Relaxed surfaces of ReMo5 (P21/m)

Miller indices refer to the conventional cell with roughly a = 2.7 Å, b = 4.4 Å, c = 15.4 Å, beta = 90.1°. A slab's termination, or an adsorbate's site, needn't be the most stable one. Unless it was free, the lattice is the bulk crystal's, which may come from another functional.

A (001) slab (10 Mo and 2 Re atoms), relaxed in r2SCAN with the first 6 atoms held:
12
Lattice="2.7168 0 0 0 4.4358 0 0 0 28.7039" pbc="T T F"
Mo 1.244 1.109 6.206
Re 2.118 3.327 7.253
Re 0.492 1.109 8.567
Mo 1.382 3.327 9.826
Mo 2.282 1.109 11.127
Mo 0.449 3.327 12.412
Mo 1.381 1.109 13.701
Mo 2.267 3.327 14.969
Mo 0.442 1.109 16.301
Mo 1.317 3.327 17.585
Mo 2.295 1.109 18.884
Mo 0.501 3.327 19.961

A (001) slab with H2O added as an adsorbate (2 H, 40 Mo, 1 O and 8 Re atoms), relaxed in r2SCAN with the first 24 atoms held:
51
Lattice="5.4336 4.4358 0 -5.4336 4.4358 0 0 0 28.7039" pbc="T T F"
Mo -2.216 3.327 6.235
Mo 0.501 3.327 6.235
Mo 3.218 3.327 6.235
Mo 0.501 7.763 6.235
Mo -0.422 1.109 7.316
Mo -3.139 5.545 7.316
Mo -0.422 5.545 7.316
Mo 2.294 5.545 7.316
Mo -1.397 3.327 8.61
Mo 1.32 3.327 8.61
Mo 4.037 3.327 8.61
Mo 1.32 7.763 8.61
Mo 0.443 1.109 9.91
Mo -2.274 5.545 9.91
Mo 0.443 5.545 9.91
Mo 3.16 5.545 9.91
Mo -3.179 3.327 11.207
Mo -0.462 3.327 11.207
Mo 2.255 3.327 11.207
Mo -0.462 7.763 11.207
Mo 1.353 1.109 12.494
Mo -1.364 5.545 12.494
Mo 1.353 5.545 12.494
Mo 4.069 5.545 12.494
Mo -2.298 3.329 13.782
Mo 0.419 3.324 13.782
Mo 3.135 3.326 13.783
Mo 0.419 7.763 13.782
Mo -0.458 1.11 15.036
Mo 2.261 5.543 15.038
Mo -3.166 5.543 15.054
Mo -0.455 5.546 15.052
Mo -4.053 3.333 16.408
Mo -1.333 3.324 16.402
Mo 1.383 3.323 16.414
Mo -1.331 7.759 16.405
Re 0.482 1.102 17.615
Re -2.24 5.549 17.621
Re 0.487 5.545 17.634
Re 3.2 5.548 17.594
Re -3.253 3.325 18.983
Re 2.19 3.326 18.987
Re -0.591 3.362 18.962
Re -0.6 7.728 18.969
Mo 1.219 1.119 19.927
Mo 3.956 5.54 19.963
Mo 1.239 5.555 19.982
Mo -1.384 5.516 20.09
H -2.356 3.941 21.883
O -1.843 4.72 22.182
H -1.004 4.36 22.5

A (001) slab with H2O added as an adsorbate (2 H, 40 Mo, 1 O and 8 Re atoms), relaxed in r2SCAN with the first 24 atoms held:
51
Lattice="5.4336 4.4358 0 -5.4336 4.4358 0 0 0 28.7039" pbc="T T F"
Mo 1.244 1.109 6.206
Mo -1.472 5.545 6.206
Mo 1.244 5.545 6.206
Mo 3.961 5.545 6.206
Re -3.316 3.327 7.253
Re -0.599 3.327 7.253
Re 2.118 3.327 7.253
Re -0.599 7.763 7.253
Re 0.492 1.109 8.567
Re -2.225 5.545 8.567
Re 0.492 5.545 8.567
Re 3.209 5.545 8.567
Mo -4.051 3.327 9.826
Mo -1.334 3.327 9.826
Mo 1.382 3.327 9.826
Mo -1.334 7.763 9.826
Mo -0.435 1.109 11.127
Mo -3.152 5.545 11.127
Mo -0.435 5.545 11.127
Mo 2.282 5.545 11.127
Mo -2.268 3.327 12.412
Mo 0.449 3.327 12.412
Mo 3.166 3.327 12.412
Mo 0.449 7.763 12.412
Mo -1.334 1.108 13.703
Mo -4.053 5.543 13.701
Mo -1.333 5.545 13.702
Mo 1.382 5.546 13.702
Mo -3.161 3.327 14.965
Mo -0.444 3.327 14.967
Mo 2.27 3.327 14.966
Mo -0.446 7.762 14.975
Mo 0.458 1.112 16.304
Mo -2.26 5.55 16.299
Mo 0.459 5.543 16.302
Mo 3.173 5.54 16.302
Mo -1.39 3.326 17.583
Mo 1.342 3.33 17.591
Mo 4.047 3.328 17.577
Mo 1.338 7.763 17.579
Mo -0.418 1.097 18.882
Mo 2.313 5.524 18.9
Mo -3.121 5.566 18.896
Mo -0.407 5.552 18.88
Mo 0.56 7.77 19.94
Mo -2.192 3.327 19.966
Mo 0.486 3.333 19.964
Mo 3.176 3.299 20.041
H -1.37 6.115 21.866
O -1.857 6.911 22.162
H -2.709 6.573 22.47

A (001) slab with H2O added as an adsorbate (2 H, 40 Mo, 1 O and 8 Re atoms), relaxed in r2SCAN with the first 24 atoms held:
51
Lattice="5.4336 4.4358 0 -5.4336 4.4358 0 0 0 28.7039" pbc="T T F"
Mo 1.244 1.109 6.206
Mo -1.472 5.545 6.206
Mo 1.244 5.545 6.206
Mo 3.961 5.545 6.206
Re -3.316 3.327 7.253
Re -0.599 3.327 7.253
Re 2.118 3.327 7.253
Re -0.599 7.763 7.253
Re 0.492 1.109 8.567
Re -2.225 5.545 8.567
Re 0.492 5.545 8.567
Re 3.209 5.545 8.567
Mo -4.051 3.327 9.826
Mo -1.334 3.327 9.826
Mo 1.382 3.327 9.826
Mo -1.334 7.763 9.826
Mo -0.435 1.109 11.127
Mo -3.152 5.545 11.127
Mo -0.435 5.545 11.127
Mo 2.282 5.545 11.127
Mo -2.268 3.327 12.412
Mo 0.449 3.327 12.412
Mo 3.166 3.327 12.412
Mo 0.449 7.763 12.412
Mo -1.336 1.111 13.701
Mo -4.052 5.544 13.707
Mo -1.336 5.543 13.701
Mo 1.382 5.545 13.707
Mo -3.164 3.327 14.967
Mo -0.449 3.327 14.973
Mo 2.271 3.327 14.967
Mo -0.447 7.763 14.969
Mo 0.46 1.102 16.299
Mo -2.258 5.546 16.305
Mo 3.176 5.544 16.305
Mo 0.46 5.551 16.299
Mo -1.36 3.327 17.562
Mo 1.323 3.327 17.587
Mo 4.051 3.327 17.581
Mo 1.335 7.763 17.591
Mo -0.414 1.097 18.9
Mo -3.108 5.544 18.885
Mo 2.326 5.545 18.885
Mo -0.414 5.557 18.9
Mo -2.146 3.327 19.988
Mo 0.49 3.327 19.976
Mo 3.234 3.327 19.975
Mo 0.448 7.763 19.987
O -3.683 3.327 21.936
H -3.753 4.121 22.484
H 1.68 6.969 22.484

A (001) slab with NH3 added as an adsorbate (3 H, 40 Mo, 1 N and 8 Re atoms), relaxed in r2SCAN with the first 24 atoms held:
52
Lattice="5.4336 4.4358 0 -5.4336 4.4358 0 0 0 28.7039" pbc="T T F"
Mo -2.216 3.327 6.235
Mo 0.501 3.327 6.235
Mo 3.218 3.327 6.235
Mo 0.501 7.763 6.235
Mo -0.422 1.109 7.316
Mo -3.139 5.545 7.316
Mo -0.422 5.545 7.316
Mo 2.294 5.545 7.316
Mo -1.397 3.327 8.61
Mo 1.32 3.327 8.61
Mo 4.037 3.327 8.61
Mo 1.32 7.763 8.61
Mo 0.443 1.109 9.91
Mo -2.274 5.545 9.91
Mo 0.443 5.545 9.91
Mo 3.16 5.545 9.91
Mo -3.179 3.327 11.207
Mo -0.462 3.327 11.207
Mo 2.255 3.327 11.207
Mo -0.462 7.763 11.207
Mo 1.353 1.109 12.494
Mo -1.364 5.545 12.494
Mo 1.353 5.545 12.494
Mo 4.069 5.545 12.494
Mo -2.298 3.325 13.782
Mo 0.418 3.325 13.785
Mo 3.136 3.328 13.782
Mo 0.418 7.764 13.785
Mo -0.455 5.544 15.037
Mo 2.257 5.545 15.03
Mo -0.448 1.108 15.056
Mo -3.17 5.545 15.054
Mo -4.051 3.329 16.408
Mo -1.336 3.319 16.413
Mo 1.383 3.323 16.407
Mo -1.336 7.77 16.413
Re 0.477 1.109 17.621
Re -2.232 5.544 17.628
Re 0.494 5.544 17.593
Re 3.183 5.544 17.596
Re -0.518 3.343 18.976
Re 2.127 3.273 18.988
Re -3.305 3.381 18.991
Re -0.518 7.744 18.974
Mo 3.954 5.545 19.888
Mo -1.485 5.545 19.989
Mo 1.243 5.543 19.961
Mo 1.353 1.105 20.122
N 0.812 1.034 22.33
H -5.153 4.624 22.513
H 0.252 1.838 22.595
H -3.783 5.455 22.899

A (001) slab with NH3 added as an adsorbate (3 H, 40 Mo, 1 N and 8 Re atoms), relaxed in r2SCAN with the first 24 atoms held:
52
Lattice="5.4336 4.4358 0 -5.4336 4.4358 0 0 0 28.7039" pbc="T T F"
Mo 1.244 1.109 6.206
Mo -1.472 5.545 6.206
Mo 1.244 5.545 6.206
Mo 3.961 5.545 6.206
Re -3.316 3.327 7.253
Re -0.599 3.327 7.253
Re 2.118 3.327 7.253
Re -0.599 7.763 7.253
Re 0.492 1.109 8.567
Re -2.225 5.545 8.567
Re 0.492 5.545 8.567
Re 3.209 5.545 8.567
Mo -4.051 3.327 9.826
Mo -1.334 3.327 9.826
Mo 1.382 3.327 9.826
Mo -1.334 7.763 9.826
Mo -0.435 1.109 11.127
Mo -3.152 5.545 11.127
Mo -0.435 5.545 11.127
Mo 2.282 5.545 11.127
Mo -2.268 3.327 12.412
Mo 0.449 3.327 12.412
Mo 3.166 3.327 12.412
Mo 0.449 7.763 12.412
Mo -1.333 1.107 13.704
Mo -4.054 5.543 13.701
Mo -1.333 5.546 13.704
Mo 1.38 5.546 13.701
Mo -3.16 3.326 14.965
Mo -0.446 3.326 14.967
Mo 2.268 3.326 14.964
Mo -0.446 7.762 14.979
Mo 0.459 1.112 16.303
Mo 0.459 5.54 16.303
Mo 3.172 5.538 16.299
Mo -2.262 5.55 16.299
Mo -1.392 3.326 17.587
Mo 1.34 3.326 17.585
Mo 4.044 3.326 17.564
Mo 1.342 7.762 17.579
Mo -0.419 1.096 18.879
Mo 2.312 5.512 18.912
Mo -3.121 5.576 18.911
Mo -0.417 5.555 18.878
Mo 0.569 7.762 19.922
Mo -2.187 3.326 19.975
Mo 0.479 3.326 19.964
Mo 3.15 3.322 20.057
N 3.576 3.249 22.31
H -1.315 6.852 22.522
H 4.101 4.067 22.601
H 2.714 3.213 22.844
